Relaxed point defects in Cs2Mo4O13 (P-1)

Each is one defect in a periodic cell, named by the atoms that it adds and removes. Nearby atoms may have rearranged, and its site needn't be the most stable one. Unless it was free, the lattice is the bulk crystal's, which may come from another functional.

One O vacancy (Cs8Mo16O51, charge +2), loosely relaxed in r2SCAN+rVV10:
75
Lattice="5.4371 8.0731 0.0519 -2.3826 -3.8624 9.2478 11.2566 -8.1137 -0.0496" pbc="T T T"
Mo 5.241 -2.416 0.235
Mo 10.216 -2.472 0.395
Mo 13.474 -2.417 0.418
Mo 7.398 5.58 0.39
O 10.413 -6.507 0.501
O 7.536 1.474 0.475
O 4.767 2.142 0.595
O 13.135 2.033 0.734
O 9.166 -3.95 1.031
O 10.396 2.019 1.11
O 2.037 2.11 1.081
O 6.302 4.094 1.077
O 6.275 -3.692 1.153
O 5.306 -1.039 1.223
O 3.445 4.511 1.151
O 12.142 -3.556 1.341
O 9.18 4.5 1.263
O 13.599 -1.075 1.418
O 2.035 -1.476 1.704
O 10.373 -1.536 1.808
Mo 7.949 -4.573 2.5
Mo 5.141 3.516 2.531
Mo 4.618 -4.449 2.642
Mo 13.015 -4.533 2.747
Cs 10.769 -8.27 2.847
Cs 7.896 -0.205 2.933
O 3.473 2.819 3.133
O 8.978 -5.73 3.2
O 6.323 -5.244 3.159
O 6.098 2.302 3.214
O 11.884 -5.574 3.449
O 8.914 2.574 3.387
O 8.146 -3.184 3.476
O 5.321 4.861 3.57
O 13.109 -3.219 3.846
O 4.672 -3.138 3.76
Cs 3.912 -0.129 3.76
Cs 12.151 -0.06 3.812
Cs 2.158 -3.925 5.539
Cs 10.395 -3.785 5.475
O 9.64 -0.776 5.492
O 9.062 -8.902 5.743
O 6.183 -0.77 5.732
O 2.429 1.716 5.838
O 11.073 -7.08 5.9
O 5.422 -6.496 5.88
O 8.48 -6.293 6.033
O 5.324 1.766 6.018
O 7.982 1.312 6.056
Cs 6.451 -3.748 6.295
Cs 3.567 4.362 6.403
Mo 9.693 0.539 6.606
Mo 6.369 0.617 6.713
Mo 9.292 -7.577 6.78
Mo 1.318 1.147 6.967
O 3.86 -2.363 7.398
O 12.23 -2.372 7.449
O 2.124 -0.276 7.736
O 0.51 -2.698 7.907
O 5.107 -8.398 7.992
O 8.962 -2.864 7.998
O 3.873 -5.917 8.112
O 8.017 -0.21 8.075
O 8.058 -8.057 8.156
O 10.917 -8.098 8.155
O 12.207 -5.681 8.167
O 5.165 -0.027 8.179
O 6.578 2.105 8.535
O 9.501 -5.943 8.617
O 6.729 -5.476 8.711
O 3.823 2.435 8.662
Mo 6.887 -9.527 8.832
Mo 4.087 -1.456 8.821
Mo 9.041 -1.496 8.996
Mo 0.693 -1.41 8.985

One O vacancy (Cs8Mo16O51), loosely relaxed in r2SCAN+rVV10:
75
Lattice="5.4371 8.0731 0.0519 -2.3826 -3.8624 9.2478 11.2566 -8.1137 -0.0496" pbc="T T T"
Mo 5.23 -2.428 0.222
O 10.404 -6.527 0.411
Mo 10.247 -2.48 0.414
Mo 7.38 5.556 0.408
Mo 13.497 -2.412 0.454
O 7.515 1.527 0.518
O 4.794 2.068 0.654
O 13.14 2.057 0.685
O 9.16 -3.969 1.043
O 6.267 -3.704 1.139
O 2.079 2.011 1.103
O 10.389 2.008 1.06
O 6.292 4.112 1.062
O 5.297 -1.066 1.235
O 12.14 -3.619 1.312
O 3.457 4.365 1.276
O 9.185 4.478 1.26
O 13.624 -1.047 1.43
O 2.043 -1.513 1.737
O 10.419 -1.591 1.872
Mo 7.965 -4.617 2.47
Mo 5.043 3.556 2.516
Mo 4.632 -4.481 2.624
Mo 13.04 -4.505 2.737
Cs 10.796 -8.24 2.824
Cs 7.901 -0.222 2.885
O 6.323 -5.307 3.106
O 8.98 -5.782 3.177
O 6.043 2.33 3.158
O 3.454 2.798 3.263
O 11.873 -5.561 3.378
O 8.92 2.546 3.367
O 8.121 -3.239 3.476
O 5.297 4.906 3.545
Cs 3.905 -0.077 3.74
O 4.696 -3.173 3.751
O 13.073 -3.194 3.86
Cs 12.242 -0.131 3.911
Cs 10.43 -3.824 5.439
Cs 2.119 -3.905 5.487
O 9.608 -0.765 5.469
O 6.173 -0.765 5.727
O 9.131 -8.813 5.832
O 5.356 -6.457 5.84
O 2.425 1.736 5.82
O 8.328 -6.228 5.957
O 5.307 1.775 6.014
O 10.981 -6.788 6.068
O 7.95 1.335 6.057
Cs 6.456 -3.757 6.336
Cs 3.534 4.425 6.408
Mo 9.656 0.553 6.581
Mo 9.331 -7.357 6.744
Mo 6.336 0.62 6.723
Mo 1.431 1.099 7.033
O 3.885 -2.427 7.421
O 12.211 -2.311 7.359
O 2.223 -0.353 7.848
O 8.984 -2.851 7.946
O 0.565 -2.73 7.901
O 5.101 -8.368 7.956
O 3.87 -5.908 8.109
O 8.028 -0.207 8.052
O 10.988 -8.15 8.172
O 8.035 -8.017 8.163
O 12.208 -5.738 8.219
O 5.148 -0.03 8.167
O 6.587 2.076 8.531
O 9.437 -5.989 8.575
Mo 6.93 -9.471 8.743
O 3.869 2.481 8.656
O 6.719 -5.45 8.794
Mo 4.035 -1.466 8.826
Mo 9.07 -1.502 8.972
Mo 0.706 -1.437 9

One O vacancy (Cs8Mo16O51, charge +1, atomic moments summing to 0.9 μB), loosely relaxed in r2SCAN+rVV10:
75
Lattice="5.4371 8.0731 0.0519 -2.3826 -3.8624 9.2478 11.2566 -8.1137 -0.0496" pbc="T T T"
Mo 5.232 -2.415 0.22
Mo 10.241 -2.464 0.38
Mo 7.384 5.572 0.389
O 10.404 -6.518 0.478
Mo 13.446 -2.406 0.478
O 7.519 1.498 0.461
O 4.776 2.099 0.609
O 13.135 2.052 0.719
O 9.165 -3.948 1.028
O 6.281 4.111 1.042
O 6.27 -3.686 1.143
O 2.032 2.024 1.107
O 10.394 2.021 1.093
O 5.299 -1.041 1.215
O 3.424 4.356 1.239
O 9.183 4.496 1.255
O 12.111 -3.583 1.351
O 13.642 -1.051 1.451
O 2.038 -1.496 1.714
O 10.387 -1.524 1.8
Mo 7.963 -4.567 2.482
Mo 5.066 3.555 2.505
Mo 4.626 -4.447 2.632
Cs 10.795 -8.237 2.846
Mo 13.044 -4.501 2.752
Cs 7.89 -0.189 2.9
O 6.327 -5.243 3.139
O 8.979 -5.728 3.196
O 6.057 2.335 3.153
O 3.465 2.797 3.23
O 11.892 -5.555 3.419
O 8.921 2.574 3.378
O 8.143 -3.181 3.469
O 5.299 4.901 3.537
Cs 3.905 -0.097 3.744
O 4.675 -3.136 3.752
Cs 12.177 -0.073 3.825
O 13.103 -3.193 3.869
Cs 2.121 -3.919 5.507
Cs 10.414 -3.819 5.468
O 9.63 -0.777 5.479
O 6.177 -0.769 5.722
O 9.064 -8.875 5.781
O 5.396 -6.486 5.856
O 2.42 1.717 5.87
O 11.036 -7.004 5.956
O 8.41 -6.28 6.003
O 7.97 1.316 6.048
O 5.321 1.77 5.999
Cs 6.444 -3.749 6.308
Cs 3.562 4.381 6.396
Mo 9.677 0.54 6.59
Mo 6.352 0.618 6.709
Mo 9.299 -7.505 6.767
Mo 1.334 1.144 7.03
O 3.849 -2.368 7.383
O 12.219 -2.354 7.425
O 2.154 -0.291 7.781
O 0.529 -2.68 7.906
O 5.103 -8.386 7.973
O 8.969 -2.858 7.982
O 3.869 -5.914 8.1
O 8.019 -0.212 8.06
O 8.054 -8.053 8.158
O 10.931 -8.114 8.174
O 12.255 -5.701 8.193
O 5.149 -0.019 8.159
O 6.582 2.092 8.523
O 9.466 -5.962 8.559
O 6.725 -5.479 8.711
O 3.857 2.483 8.65
Mo 6.904 -9.507 8.806
Mo 4.048 -1.452 8.808
Mo 9.051 -1.494 8.987
Mo 0.676 -1.411 9.027
